Relaxed structures from a DFT study of the intrinsic stacking fault on (111) in a random zinc-blende Ga0.75In0.25Sb alloy

They can include metastable forms and reference structures, such as a clean host or a free molecule. Learned potentials proposed many of the starting structures, and made any amorphous part.

The alloy (54 Ga, 18 In and 72 Sb atoms), relaxed in r2SCAN:
144
Lattice="13.2351 -7.6413 0 0 15.2826 0 2.2059 1.2735 21.6477" pbc="T T T"
In 8.813 -2.597 0.431
In 13.273 -2.544 0.44
In 6.604 1.333 0.438
Ga 11.061 1.326 0.444
Ga 4.429 5.128 0.436
Ga 8.855 5.114 0.395
Ga 2.207 8.931 0.403
Ga 6.597 8.9 0.376
Ga 4.329 12.687 0.374
Ga 2.204 1.244 0.537
Ga 13.235 5.07 0.495
Ga 11.018 8.849 0.48
Sb 6.711 8.991 3.03
Sb 4.295 12.79 3.023
Sb 11.015 1.248 3.135
Sb 8.941 5.045 3.068
Sb 4.31 5.072 3.104
Sb 2.106 8.821 3.067
Sb 8.928 -2.601 3.239
Sb 13.234 -2.583 3.249
Sb 2.202 1.289 3.194
Sb 6.615 1.447 3.233
Sb 13.248 5.066 3.171
Sb 11.06 8.894 3.155
Ga 11.081 -1.276 4.048
In 6.593 -1.24 4.039
Ga 13.224 2.507 3.981
In 6.635 6.361 4.017
Ga 11.054 6.356 4.009
In 4.37 10.183 4.047
Ga 2.184 14.038 4.024
Ga 13.238 -5.116 4.079
Ga 4.364 2.592 4.09
Ga 8.867 2.574 4.058
Ga 2.171 6.343 4.068
Ga 8.878 10.146 4.052
Sb 13.379 2.488 6.646
Sb 11.139 -1.346 6.7
Sb 8.735 2.608 6.745
Sb 10.921 6.386 6.696
Sb 8.78 10.047 6.733
Sb 2.318 14.092 6.713
Sb 13.246 -5.118 6.766
Sb 6.512 -1.207 6.842
Sb 4.37 2.602 6.78
Sb 2.245 6.369 6.772
Sb 6.546 6.377 6.837
Sb 4.432 10.209 6.874
Ga 8.743 5.132 7.627
In 13.263 5.114 7.626
Ga 11.025 8.901 7.592
In 8.816 -2.578 7.664
Ga 13.3 -2.57 7.652
Ga 2.22 1.298 7.68
Ga 6.548 1.323 7.653
In 11.067 1.282 7.676
Ga 4.394 5.093 7.709
Ga 2.255 8.896 7.685
Ga 6.586 8.881 7.708
Ga 4.397 12.753 7.726
Sb 6.512 1.23 10.334
Sb 8.701 5.153 10.291
Sb 11.12 8.984 10.256
Sb 13.269 -2.53 10.354
Sb 2.21 1.262 10.386
Sb 13.354 5.03 10.444
Sb 4.384 5.066 10.394
Sb 2.218 8.914 10.378
Sb 6.515 8.883 10.379
Sb 4.429 12.726 10.405
Sb 8.831 -2.406 10.469
Sb 11.169 1.237 10.492
Ga 13.26 -5.061 11.2
Ga 2.226 6.389 11.23
Ga 6.588 -1.254 11.306
Ga 11.088 -1.291 11.315
Ga 4.397 2.528 11.274
In 8.81 2.531 11.309
Ga 13.316 2.538 11.343
Ga 6.546 6.374 11.28
In 11.026 6.37 11.28
Ga 4.379 10.197 11.28
In 8.819 10.205 11.323
Ga 2.261 14.007 11.282
Sb 13.1 -5.044 13.858
Sb 4.543 2.466 13.943
Sb 2.321 6.463 13.88
Sb 2.308 13.981 13.937
Sb 6.648 -1.297 13.987
Sb 10.961 -1.336 13.971
Sb 13.248 2.688 13.998
Sb 6.611 6.37 13.967
Sb 4.423 10.213 13.959
Sb 8.854 2.516 14.115
Sb 10.87 6.314 14.079
Sb 8.782 10.159 14.13
Ga 4.468 -0.052 14.834
In 2.22 3.815 14.788
Ga 6.666 3.834 14.849
Ga 4.461 7.7 14.847
Ga 10.968 -3.831 14.913
Ga 8.828 -0.039 14.896
In 13.239 0.025 14.911
In 13.212 7.62 14.886
Ga 2.247 11.486 14.877
Ga 6.59 11.466 14.9
Ga 11.018 3.82 14.952
Ga 8.747 7.634 14.954
Sb 4.397 -0.128 17.486
Sb 6.722 3.891 17.493
Sb 4.401 7.806 17.528
Sb 11.018 -3.854 17.59
Sb 8.968 -0.093 17.562
Sb 11.042 3.805 17.623
Sb 2.098 3.86 17.584
Sb 8.781 7.668 17.614
Sb 2.18 11.487 17.556
Sb 6.599 11.47 17.579
Sb 13.267 -0.007 17.719
Sb 13.1 7.566 17.691
Ga 8.817 -2.596 18.449
In 6.653 1.244 18.436
Ga 13.176 -2.566 18.495
Ga 11.074 1.275 18.486
Ga 8.866 5.146 18.461
Ga 13.225 5.05 18.521
In 4.42 5.157 18.461
Ga 10.973 8.913 18.516
Ga 2.201 8.986 18.472
Ga 6.607 8.955 18.489
Ga 4.388 12.682 18.476
In 2.18 1.234 18.556
Sb 13.259 -2.707 21.131
Sb 11.127 1.33 21.14
Sb 8.836 5.242 21.128
Sb 2.22 9.03 21.136
Sb 8.699 12.679 21.115
Sb 6.521 1.209 21.243
Sb 13.254 5.115 21.196
Sb 6.587 8.92 21.176
Sb 11.021 8.921 21.192
Sb 4.357 12.724 21.161
Sb 4.546 5.011 21.253
Sb 2.219 1.246 21.363

The alloy (54 Ga, 18 In and 72 Sb atoms), relaxed in r2SCAN:
144
Lattice="13.2351 -7.6413 0 0 15.2826 0 -2.2059 1.2735 21.6429" pbc="T T T"
In 8.826 -2.595 0.407
Ga 11.073 1.313 0.425
Ga 4.424 5.133 0.444
Ga 8.855 5.123 0.412
Ga 2.187 8.94 0.412
Ga 6.602 8.908 0.393
Ga 4.323 12.693 0.407
Ga 2.19 1.249 0.538
In 6.598 1.334 0.459
In 0.012 5.102 0.451
Ga 11.009 8.85 0.473
Ga -0.011 12.699 0.468
Sb 11.053 -6.379 3.147
Sb 11.04 1.231 3.111
Sb 4.305 5.082 3.108
Sb 8.959 5.061 3.088
Sb 2.071 8.837 3.079
Sb 6.732 9.001 3.05
Sb 0.002 12.691 3.135
Sb 4.292 12.795 3.063
Sb 8.958 -2.596 3.209
Sb 2.184 1.294 3.192
Sb 6.619 1.448 3.256
Sb -0.039 5.068 3.263
In 6.633 -1.256 4.028
Ga 8.913 2.562 3.998
Ga 2.142 6.347 4.033
In 6.638 6.365 4.027
Ga 11.095 6.376 4.009
Ga -0.041 10.165 4.041
In 4.363 10.16 4.035
Ga 2.138 14.035 3.997
Ga 8.9 -5.105 4.075
Ga 11.06 -1.257 4.122
Ga -0.019 2.533 4.082
Ga 4.349 2.595 4.081
Sb 2.122 -1.212 6.677
Sb 8.978 2.501 6.66
Sb 2.141 6.375 6.723
Sb 11.142 6.45 6.7
Sb 0.021 10.198 6.741
Sb 6.722 -1.382 6.822
Sb 11.055 -1.268 6.809
Sb -0.042 2.575 6.771
Sb 4.298 2.607 6.762
Sb 6.515 6.39 6.843
Sb 8.839 10.157 6.768
Sb 4.374 10.047 6.852
Ga 2.128 1.285 7.628
Ga 4.3 5.132 7.64
Ga 0.017 12.746 7.633
Ga 11.043 -6.352 7.683
Ga 8.9 -2.596 7.699
In 6.652 1.285 7.668
Ga 11.098 1.272 7.674
Ga 0.001 5.091 7.662
In 8.878 5.109 7.669
Ga 2.145 8.862 7.672
Ga 6.632 8.912 7.663
In 4.36 12.715 7.702
Sb 2.097 1.201 10.313
Sb 4.265 5.154 10.3
Sb 6.719 8.999 10.312
Sb 0.034 12.717 10.34
Sb 8.867 -2.537 10.388
Sb 11.051 1.281 10.367
Sb -0.017 5.06 10.361
Sb 2.079 8.866 10.351
Sb 11.035 8.9 10.389
Sb 4.399 -2.396 10.496
Sb 6.758 1.252 10.489
Sb 8.954 5.033 10.476
Ga 8.865 -5.06 11.243
Ga 11.067 -1.25 11.217
Ga 6.673 -1.28 11.31
Ga -0.006 2.524 11.251
In 4.384 2.523 11.299
Ga 8.912 2.536 11.349
Ga 2.118 6.373 11.289
In 6.605 6.364 11.278
Ga 11.113 6.36 11.268
Ga -0.029 10.205 11.268
In 4.379 10.2 11.311
Ga 2.157 14.021 11.321
Sb 11.156 -1.174 13.869
Sb 0.14 2.466 13.927
Sb 11.148 6.338 13.926
Sb 8.7 10.237 13.889
Sb 6.547 -1.336 13.966
Sb 8.841 2.685 14.002
Sb 2.197 6.37 13.972
Sb 0.016 10.22 13.951
Sb 2.227 13.985 13.997
Sb 4.437 2.513 14.109
Sb 6.455 6.31 14.078
Sb 4.363 10.154 14.122
In 11.063 -3.82 14.785
Ga 0.054 7.707 14.845
Ga 0.056 15.239 14.842
Ga 4.415 -0.04 14.893
In 8.832 0.019 14.903
Ga 2.255 3.833 14.854
Ga 6.606 3.815 14.945
Ga 11.077 3.847 14.874
In 8.808 7.606 14.877
Ga 2.18 11.465 14.905
Ga 6.55 11.45 14.906
Ga 4.335 7.633 14.959
Sb 2.314 3.893 17.502
Sb 0 7.81 17.525
Sb -0.01 15.162 17.491
Sb 10.938 -3.778 17.578
Sb 4.558 -0.093 17.561
Sb 6.631 3.804 17.615
Sb 11.01 3.849 17.553
Sb 4.369 7.669 17.619
Sb 6.604 11.429 17.584
Sb 2.194 11.471 17.583
Sb 8.86 -0.008 17.71
Sb 8.693 7.562 17.683
In 2.246 1.245 18.447
Ga 8.771 -2.569 18.471
Ga 6.664 1.276 18.48
Ga 11.031 1.343 18.455
Ga 8.811 5.047 18.512
Ga 4.459 5.146 18.469
In 0.012 5.165 18.472
Ga 6.564 8.912 18.506
Ga 2.198 8.962 18.505
Ga -0.017 12.686 18.473
Ga 4.407 12.69 18.458
In 11.002 8.878 18.552
Sb 8.847 -2.714 21.104
Sb 6.708 1.336 21.133
Sb 11.046 1.383 21.114
Sb 4.422 5.244 21.14
Sb 4.279 12.686 21.126
Sb 8.828 5.108 21.185
Sb 2.169 8.932 21.196
Sb 6.603 8.922 21.183
Sb -0.053 12.728 21.156
Sb 2.102 1.211 21.255
Sb 0.119 5.023 21.266
Sb 11.031 8.884 21.358

The alloy (54 Ga, 18 In and 72 Sb atoms), relaxed in r2SCAN:
144
Lattice="13.2351 -7.6413 0 0 15.2826 0 0 -2.5471 21.6454" pbc="T T T"
In 8.808 -2.592 0.426
In 6.605 1.325 0.444
In 0.034 5.089 0.437
Ga 4.427 5.125 0.436
Ga 8.862 5.114 0.402
Ga 2.192 8.93 0.406
Ga 6.597 8.893 0.397
Ga 4.325 12.696 0.384
Ga 2.197 1.234 0.541
Ga 11.067 1.326 0.451
Ga 13.232 5.064 0.474
Ga 11.027 8.836 0.467
Sb 4.29 -2.47 3.037
Sb 11.081 -6.402 3.138
Sb 11.028 1.258 3.144
Sb 4.309 5.075 3.1
Sb 8.96 5.051 3.076
Sb 2.081 8.829 3.07
Sb 6.722 8.985 3.056
Sb 0.01 12.706 3.145
Sb 8.928 -2.584 3.231
Sb 13.231 -2.588 3.246
Sb 2.192 1.277 3.199
Sb 6.615 1.437 3.239
Ga 8.92 -5.125 4.007
Ga 2.154 -1.256 4.045
Ga 11.084 -1.268 4.043
Ga 13.221 2.538 4.027
Ga 8.869 2.575 4.045
In 6.644 6.34 4.028
Ga 11.082 6.355 4.03
In 4.356 10.189 4.002
In 6.595 -1.246 4.086
Ga 0.001 2.523 4.092
Ga 4.355 2.587 4.065
Ga 2.164 6.347 4.051
Sb 8.936 -5.201 6.669
Sb 11.158 -1.307 6.694
Sb 2.173 -1.242 6.748
Sb 4.329 2.565 6.745
Sb 8.731 2.582 6.724
Sb 11.049 6.346 6.733
Sb 2.233 6.396 6.749
Sb 0.114 10.27 6.713
Sb 0.023 2.533 6.787
Sb 6.583 6.237 6.846
Sb 4.325 10.259 6.813
Sb 6.493 -1.232 6.899
Ga 6.522 1.337 7.622
Ga 0.066 5.087 7.648
Ga 8.845 5.088 7.622
Ga 11.085 -6.408 7.661
In 8.862 -2.579 7.682
Ga 4.307 -2.523 7.706
Ga 2.197 1.261 7.669
In 11.065 1.313 7.667
Ga 4.352 5.055 7.679
Ga 2.208 8.922 7.682
In 6.612 8.905 7.696
Ga 0.016 12.763 7.663
Sb 6.482 1.355 10.288
Sb 0.024 5.097 10.35
Sb 8.929 5.168 10.28
Sb 11.06 -6.354 10.36
Sb 4.286 -2.608 10.371
Sb 2.187 1.238 10.366
Sb 4.288 5.057 10.356
Sb 2.226 8.894 10.374
Sb 0.003 12.726 10.376
Sb 8.967 -2.595 10.5
Sb 11.146 1.215 10.474
Sb 6.626 9.07 10.492
Ga 0.029 2.569 11.203
Ga 11.064 6.403 11.218
Ga 8.887 -5.113 11.338
Ga 2.179 -1.289 11.281
In 6.601 -1.284 11.287
Ga 11.119 -1.29 11.335
Ga 4.327 2.56 11.283
In 8.812 2.553 11.293
Ga 2.171 6.378 11.277
In 6.6 6.38 11.301
Ga 0.067 10.187 11.273
Ga 4.369 10.193 11.324
Sb 2.331 -1.348 13.949
Sb 0.119 2.647 13.859
Sb 10.899 6.42 13.872
Sb 0.111 10.162 13.93
Sb 8.757 -5.16 13.987
Sb 11.047 -1.135 13.993
Sb 4.401 2.552 13.968
Sb 2.218 6.395 13.957
Sb 4.439 10.16 13.998
Sb 6.647 -1.305 14.1
Sb 8.66 2.493 14.088
Sb 6.572 6.334 14.116
In 0.015 0.008 14.793
Ga 4.463 0.015 14.845
Ga 2.253 3.882 14.845
Ga 2.263 11.415 14.836
Ga 6.621 -3.857 14.895
In 11.042 -3.797 14.908
Ga 8.813 -0.005 14.945
In 11.01 3.796 14.881
Ga 4.386 7.641 14.905
Ga 8.756 7.625 14.914
Ga 0.043 7.669 14.873
Ga 6.538 3.816 14.958
Sb 4.522 0.078 17.491
Sb 2.197 3.99 17.528
Sb 2.196 11.339 17.484
Sb 13.13 -7.589 17.586
Sb 6.764 -3.908 17.565
Sb 8.838 -0.013 17.616
Sb 13.213 0.031 17.553
Sb 6.574 3.852 17.619
Sb 8.809 7.609 17.592
Sb 4.397 7.651 17.582
Sb 11.065 -3.825 17.716
Sb 10.895 3.749 17.686
In 4.449 -2.569 18.434
Ga 10.967 -6.384 18.496
Ga 8.873 -2.541 18.483
Ga 13.231 -2.473 18.468
Ga 11.02 1.231 18.512
In 2.219 1.34 18.464
Ga 6.665 1.328 18.466
Ga 4.4 5.139 18.499
Ga 8.767 5.094 18.516
In 13.212 5.06 18.539
Ga 2.186 8.865 18.474
Ga 6.61 8.869 18.458
Sb 11.046 -6.534 21.131
Sb 8.925 -2.489 21.137
Sb 6.633 1.417 21.136
Sb 0.01 5.202 21.131
Sb 6.486 8.853 21.127
Sb 4.312 -2.611 21.239
Sb 11.045 1.288 21.186
Sb 4.376 5.099 21.187
Sb 8.813 5.096 21.191
Sb 2.154 8.9 21.158
Sb 2.338 1.182 21.256
Sb 0.015 12.699 21.342

The alloy (54 Ga, 18 In and 72 Sb atoms), relaxed in r2SCAN:
144
Lattice="13.2351 -7.6413 0 0 15.2826 0 -2.2059 1.2735 21.644" pbc="T T T"
In 8.821 -2.591 0.442
In 6.597 1.336 0.42
Ga 11.065 1.314 0.447
In 0.027 5.094 0.447
Ga 8.86 5.128 0.396
Ga 2.194 8.927 0.392
Ga 6.605 8.905 0.408
Ga 4.319 12.685 0.392
Ga 4.44 5.129 0.469
Ga 11.026 8.85 0.454
Ga -0.006 12.7 0.494
Ga 2.201 1.237 0.562
Sb 4.28 12.793 3.044
Sb 11.071 -6.379 3.123
Sb 11.02 1.239 3.138
Sb 4.325 5.076 3.138
Sb 8.951 5.072 3.068
Sb 2.08 8.824 3.053
Sb 6.726 9 3.067
Sb 2.195 1.28 3.22
Sb 6.605 1.458 3.21
Sb 0 12.696 3.167
Sb 8.937 -2.584 3.251
Sb -0.023 5.061 3.259
Ga 8.918 -5.118 4.045
In 6.595 -1.226 4.012
Ga 8.872 2.583 3.988
Ga 2.157 6.342 4.033
Ga 11.075 6.382 4.006
Ga -0.025 10.149 4.01
In 4.35 10.169 4.024
Ga 2.149 14.022 4.04
Ga 11.075 -1.266 4.108
Ga -0.006 2.526 4.083
Ga 4.36 2.584 4.106
In 6.655 6.37 4.059
Sb 8.747 2.639 6.632
Sb 8.94 -5.135 6.708
Sb 2.219 6.337 6.708
Sb 11.061 6.487 6.683
Sb 0.072 10.102 6.676
Sb 2.174 13.988 6.719
Sb 11.125 -1.316 6.768
Sb 6.476 -1.212 6.794
Sb 0.034 2.534 6.757
Sb 4.371 2.569 6.783
Sb 4.296 10.106 6.83
Sb 6.633 6.41 6.875
Ga 0.024 0.015 7.635
Ga 2.186 3.841 7.632
Ga 6.59 3.837 7.601
In 11.058 3.848 7.64
Ga 0.066 7.613 7.64
Ga 2.153 11.461 7.637
Ga 11.092 -3.848 7.659
Ga 4.312 0.018 7.657
In 8.817 0.037 7.696
Ga 4.36 7.588 7.654
Ga 8.879 7.665 7.667
In 6.621 11.425 7.656
Sb 4.388 -0.148 10.331
Sb 0.028 0.013 10.336
Sb 6.737 3.712 10.261
Sb 2.11 3.877 10.32
Sb 4.282 7.568 10.309
Sb -0.012 7.69 10.334
Sb 2.066 11.519 10.321
Sb 11.062 -3.796 10.367
Sb 8.955 7.712 10.35
Sb 6.728 -3.797 10.45
Sb 8.842 0.014 10.524
Sb 11.033 3.832 10.463
Ga 11.079 -1.254 11.235
Ga 0.002 2.537 11.234
In 6.635 6.34 11.24
Ga 8.895 -5.065 11.266
Ga 6.625 -1.285 11.291
In 4.404 2.509 11.269
Ga 8.866 2.558 11.325
Ga 2.117 6.376 11.275
Ga 11.094 6.384 11.254
Ga -0.024 10.199 11.292
In 4.365 10.204 11.295
Ga 2.175 13.997 11.274
Sb 11.167 -1.181 13.899
Sb 0.145 2.461 13.925
Sb 11.132 6.343 13.926
Sb 8.716 10.241 13.922
Sb 6.511 -1.324 13.962
Sb 8.808 2.709 13.992
Sb 2.195 6.37 13.972
Sb 0.018 10.205 13.982
Sb 2.239 13.966 13.975
Sb 4.451 2.51 14.097
Sb 6.467 6.309 14.058
Sb 4.354 10.166 14.118
In 11.079 -3.825 14.827
Ga 2.263 3.829 14.841
Ga 0.062 15.226 14.817
Ga 4.396 -0.034 14.912
In 8.818 0.027 14.874
Ga 11.064 3.845 14.866
Ga 4.343 7.636 14.934
In 8.803 7.608 14.905
Ga 0.059 7.697 14.882
Ga 2.177 11.464 14.928
Ga 6.546 11.459 14.902
Ga 6.593 3.829 14.968
Sb 11.002 3.847 17.548
Sb 2.317 3.892 17.491
Sb -0.008 15.153 17.471
Sb 10.941 -3.776 17.615
Sb 4.548 -0.089 17.575
Sb 6.625 3.809 17.632
Sb 4.374 7.673 17.599
Sb 0 7.806 17.555
Sb 6.601 11.436 17.581
Sb 2.193 11.473 17.601
Sb 8.852 -0.004 17.689
Sb 8.689 7.562 17.706
In 2.233 1.248 18.443
Ga 8.764 -2.558 18.478
Ga 6.664 1.274 18.48
Ga 11.02 1.342 18.459
Ga 8.813 5.044 18.525
In 0.027 5.158 18.494
Ga 4.454 5.156 18.463
Ga 6.559 8.92 18.508
Ga 2.208 8.957 18.507
Ga -0.026 12.684 18.473
Ga 4.409 12.692 18.469
In 11.013 8.867 18.553
Sb 8.844 -2.704 21.113
Sb 6.716 1.328 21.134
Sb 11.038 1.378 21.12
Sb 4.428 5.252 21.129
Sb 4.287 12.683 21.138
Sb 2.1 1.204 21.247
Sb 8.838 5.105 21.199
Sb 2.184 8.921 21.198
Sb 6.608 8.929 21.182
Sb -0.059 12.721 21.156
Sb 0.141 5.011 21.288
Sb 11.049 8.876 21.36

The alloy (54 Ga, 18 In and 72 Sb atoms), relaxed in r2SCAN:
144
Lattice="13.2351 -7.6413 0 0 15.2826 0 0 -2.5471 21.643" pbc="T T T"
In 8.812 -2.586 0.444
In 6.6 1.336 0.43
In 0.032 5.095 0.446
Ga 8.858 5.131 0.401
Ga 2.189 8.928 0.394
Ga 6.604 8.905 0.399
Ga 4.315 12.692 0.389
Ga 11.063 1.322 0.459
Ga 4.439 5.132 0.455
Ga 13.231 5.059 0.496
Ga 11.025 8.857 0.46
Ga 2.198 1.235 0.558
Sb 4.277 -2.491 3.041
Sb 11.075 -6.377 3.128
Sb 4.327 5.075 3.122
Sb 8.951 5.072 3.073
Sb 2.078 8.815 3.053
Sb 6.734 8.993 3.057
Sb 11.022 1.245 3.154
Sb 2.193 1.269 3.218
Sb 6.615 1.442 3.223
Sb 0.005 12.69 3.171
Sb 8.933 -2.58 3.253
Sb 13.23 -2.59 3.255
Ga 8.919 -5.113 4.04
In 6.582 -1.241 4.045
Ga 13.219 2.506 4.03
Ga 8.868 2.593 4.015
Ga 2.169 6.339 4.045
Ga 11.08 6.383 4.001
In 4.354 10.161 3.994
Ga 2.15 -1.268 4.057
Ga 11.091 -1.275 4.08
Ga 0.001 2.523 4.096
Ga 4.361 2.581 4.069
In 6.649 6.367 4.057
Sb 8.935 -5.127 6.701
Sb 2.17 -1.296 6.743
Sb 11.144 -1.327 6.729
Sb 4.359 2.579 6.734
Sb 8.732 2.666 6.664
Sb 2.231 6.344 6.725
Sb 11.062 6.494 6.673
Sb 0.087 10.105 6.701
Sb 6.444 -1.228 6.832
Sb 0.038 2.539 6.775
Sb 4.3 10.105 6.793
Sb 6.614 6.419 6.874
In 8.829 0.02 7.598
Ga 2.203 3.844 7.636
Ga 6.539 3.85 7.608
In 11.071 3.862 7.645
Ga 0.064 7.603 7.643
Ga 8.869 7.665 7.63
In 6.609 -3.887 7.682
Ga 11.085 -3.844 7.658
Ga 0.018 0.018 7.654
Ga 4.291 0.063 7.664
Ga 4.36 7.618 7.687
Ga 2.189 11.451 7.663
Sb 4.297 0.061 10.346
Sb 6.5 3.743 10.275
Sb 2.186 3.872 10.327
Sb 0.011 7.655 10.339
Sb 8.939 7.672 10.302
Sb 11.047 -3.818 10.369
Sb 8.946 -0.083 10.393
Sb 0.029 0.023 10.361
Sb 4.278 7.685 10.357
Sb 2.231 11.48 10.36
Sb 6.625 -3.993 10.481
Sb 11.155 3.894 10.462
Ga 0.03 2.574 11.194
Ga 11.079 6.427 11.249
Ga 8.884 -5.138 11.285
Ga 2.194 -1.28 11.259
In 6.596 -1.305 11.306
Ga 11.11 -1.289 11.277
In 8.825 2.547 11.31
Ga 4.327 2.569 11.266
Ga 2.159 6.381 11.272
In 6.606 6.381 11.263
Ga 0.074 10.18 11.255
Ga 4.371 10.162 11.31
Sb 2.341 -1.361 13.944
Sb 0.128 2.642 13.865
Sb 10.906 6.436 13.908
Sb 0.107 10.138 13.927
Sb 8.75 -5.161 13.956
Sb 11.037 -1.133 13.959
Sb 4.403 2.556 13.968
Sb 2.215 6.386 13.965
Sb 4.437 10.141 13.999
Sb 6.647 -1.31 14.125
Sb 8.661 2.494 14.109
Sb 6.577 6.349 14.097
In 0.035 0.006 14.817
Ga 2.258 11.399 14.832
Ga 6.618 -3.867 14.896
In 11.036 -3.797 14.885
Ga 4.46 0.016 14.852
In 11.018 3.796 14.888
Ga 2.255 3.877 14.859
Ga 0.034 7.649 14.877
Ga 4.386 7.63 14.913
Ga 8.754 7.638 14.922
Ga 8.816 -0.008 14.953
Ga 6.537 3.83 14.95
Sb 4.519 0.077 17.498
Sb 2.199 3.986 17.54
Sb 2.193 11.333 17.481
Sb 13.141 -7.594 17.607
Sb 6.763 -3.916 17.565
Sb 8.842 -0.018 17.623
Sb 13.205 0.022 17.555
Sb 6.574 3.857 17.611
Sb 4.398 7.644 17.59
Sb 8.805 7.614 17.595
Sb 11.06 -3.825 17.696
Sb 10.9 3.745 17.694
In 4.447 -2.575 18.434
Ga 10.968 -6.378 18.484
Ga 8.871 -2.546 18.484
Ga 13.225 -2.48 18.465
Ga 11.019 1.229 18.525
In 2.225 1.341 18.489
Ga 6.666 1.332 18.457
Ga 4.403 5.136 18.507
Ga 8.769 5.096 18.508
Ga 2.181 8.86 18.468
Ga 6.609 8.87 18.468
In 13.215 5.053 18.557
Sb 11.046 -6.517 21.12
Sb 8.922 -2.487 21.138
Sb 6.635 1.43 21.126
Sb 0.004 5.203 21.126
Sb 6.487 8.866 21.135
Sb 4.307 -2.611 21.241
Sb 11.041 1.291 21.2
Sb 4.382 5.105 21.194
Sb 8.815 5.111 21.182
Sb 2.146 8.902 21.153
Sb 2.345 1.19 21.281
Sb 0.014 12.7 21.362

The alloy (54 Ga, 18 In and 72 Sb atoms), relaxed in r2SCAN:
144
Lattice="13.2351 -7.6413 0 0 15.2826 0 2.2059 1.2735 21.6453" pbc="T T T"
In 8.816 -2.592 0.441
In 6.592 1.334 0.418
Ga 8.859 5.127 0.403
Ga 2.191 8.921 0.391
Ga 6.604 8.904 0.395
Ga 4.314 12.684 0.381
In 13.267 -2.542 0.454
Ga 11.06 1.324 0.456
Ga 4.428 5.125 0.452
Ga 13.231 5.059 0.503
Ga 11.021 8.855 0.467
Ga 2.204 1.231 0.558
Sb 4.282 12.79 3.032
Sb 11.022 1.257 3.15
Sb 4.317 5.072 3.122
Sb 8.96 5.072 3.075
Sb 2.091 8.814 3.051
Sb 11.076 8.913 3.136
Sb 6.736 9.001 3.052
Sb 8.945 -2.579 3.25
Sb 2.209 1.273 3.218
Sb 6.612 1.455 3.208
Sb 13.247 5.057 3.18
Sb 13.234 -2.573 3.264
In 6.592 -1.232 4.003
Ga 13.23 2.504 4.013
Ga 8.86 2.59 4.021
In 6.645 6.364 4.02
Ga 11.082 6.39 4.012
In 4.359 10.164 4.003
Ga 13.25 -5.11 4.075
Ga 11.091 -1.255 4.084
Ga 4.369 2.585 4.096
Ga 2.173 6.345 4.072
Ga 8.914 10.172 4.054
Ga 2.164 14.019 4.058
Sb 13.293 -5.099 6.745
Sb 11.139 -1.306 6.734
Sb 13.339 2.45 6.678
Sb 8.716 2.648 6.675
Sb 11.057 6.498 6.686
Sb 8.919 10.153 6.72
Sb 2.191 13.988 6.745
Sb 6.455 -1.221 6.783
Sb 4.378 2.577 6.77
Sb 2.239 6.343 6.762
Sb 6.604 6.407 6.828
Sb 4.307 10.103 6.805
Ga 11.101 -3.84 7.589
In 8.812 0.007 7.643
In 11.077 3.84 7.579
Ga 8.832 7.646 7.619
Ga 13.269 7.669 7.623
Ga 4.326 0.048 7.68
Ga 13.3 -0.033 7.671
Ga 2.211 3.832 7.666
Ga 6.552 3.87 7.651
Ga 4.389 7.615 7.698
Ga 2.186 11.448 7.655
In 6.599 11.431 7.691
Sb 11.127 -3.789 10.271
Sb 6.526 3.862 10.337
Sb 8.718 7.582 10.283
Sb 13.347 7.707 10.314
Sb 2.198 11.475 10.35
Sb 4.423 0.024 10.37
Sb 13.257 0.005 10.377
Sb 11.146 3.726 10.377
Sb 2.232 3.85 10.367
Sb 4.388 7.679 10.373
Sb 8.821 -0.155 10.452
Sb 6.495 11.508 10.493
Ga 13.27 -5.055 11.192
Ga 2.226 6.391 11.225
Ga 2.248 14.013 11.226
Ga 6.577 -1.27 11.332
Ga 11.079 -1.313 11.258
Ga 4.402 2.547 11.256
In 8.811 2.51 11.327
Ga 13.304 2.532 11.288
Ga 6.55 6.377 11.259
In 11.047 6.368 11.276
Ga 4.346 10.198 11.301
In 8.836 10.199 11.313
Sb 13.105 -5.042 13.865
Sb 10.947 -1.346 13.938
Sb 4.548 2.468 13.942
Sb 2.325 6.459 13.888
Sb 2.297 13.967 13.906
Sb 6.641 -1.302 14.017
Sb 13.235 2.684 13.967
Sb 6.615 6.377 13.965
Sb 4.405 10.205 13.988
Sb 8.856 2.514 14.14
Sb 10.878 6.314 14.084
Sb 8.789 10.167 14.132
Ga 4.449 -0.055 14.827
In 2.226 3.812 14.804
Ga 10.974 -3.827 14.918
Ga 8.829 -0.045 14.906
In 13.227 0.019 14.889
Ga 6.666 3.841 14.858
In 13.221 7.619 14.891
Ga 4.461 7.691 14.868
Ga 2.226 11.481 14.878
Ga 6.586 11.457 14.913
Ga 11.023 3.82 14.956
Ga 8.755 7.639 14.951
Sb 4.389 -0.129 17.478
Sb 6.723 3.897 17.503
Sb 4.406 7.802 17.546
Sb 11.019 -3.847 17.593
Sb 8.973 -0.096 17.571
Sb 11.046 3.807 17.627
Sb 2.104 3.861 17.598
Sb 8.784 7.672 17.611
Sb 2.171 11.489 17.555
Sb 6.602 11.466 17.591
Sb 13.262 -0.005 17.7
Sb 13.106 7.568 17.696
In 6.648 1.24 18.424
Ga 8.817 -2.596 18.464
Ga 13.177 -2.558 18.491
Ga 11.077 1.277 18.489
Ga 13.223 5.052 18.529
In 4.421 5.154 18.486
Ga 8.87 5.152 18.464
Ga 10.974 8.917 18.509
Ga 2.194 8.983 18.461
Ga 6.612 8.953 18.505
Ga 4.383 12.68 18.47
In 2.183 1.232 18.567
Sb 13.256 -2.7 21.125
Sb 11.125 1.331 21.142
Sb 8.837 5.25 21.131
Sb 2.206 9.022 21.124
Sb 8.694 12.682 21.131
Sb 6.51 1.2 21.232
Sb 13.247 5.112 21.202
Sb 6.589 8.919 21.192
Sb 11.02 8.927 21.184
Sb 4.347 12.717 21.155
Sb 4.541 5.004 21.279
Sb 2.218 1.237 21.373
